Relaxed structures from a DFT study of these cases:
- solid As4O6 (SMILES O1[As]2O[As]3O[As]1O[As](O2)O3); molecular crystal, 2 formula units per primitive cell
- gaseous As4O6 (SMILES O1[As]2O[As]3O[As]1O[As](O2)O3); 2 formula units per primitive cell

They can include metastable forms, forms that only their symmetry keeps from distorting, and reference structures, such as a clean host or a free molecule. Many lattices were held, and may come from another functional.

The crystal (As4O6), relaxed in rev-vdW-DF2 with the lattice free:
{"group": "Fd-3m", "origin": 2, "cell": {"a": 10.99}, "sites": [["As", "32e", 0.019, 0.019, 0.731], ["O", "48f", 0.0545, 0.375, 0.875]]}

A free molecule (4 As and 6 O atoms), relaxed in rev-vdW-DF2:
10
pbc="F F F"
O 0.754 1.294 -1.287
O 1.331 -1.342 -0.57
O 1.248 0.65 1.385
O -1.248 -0.65 -1.385
O -1.331 1.342 0.57
O -0.754 -1.294 1.287
As 0.486 -0.405 -1.884
As 0.39 1.91 0.389
As 1.061 -1.155 1.221
As -1.937 -0.349 0.274
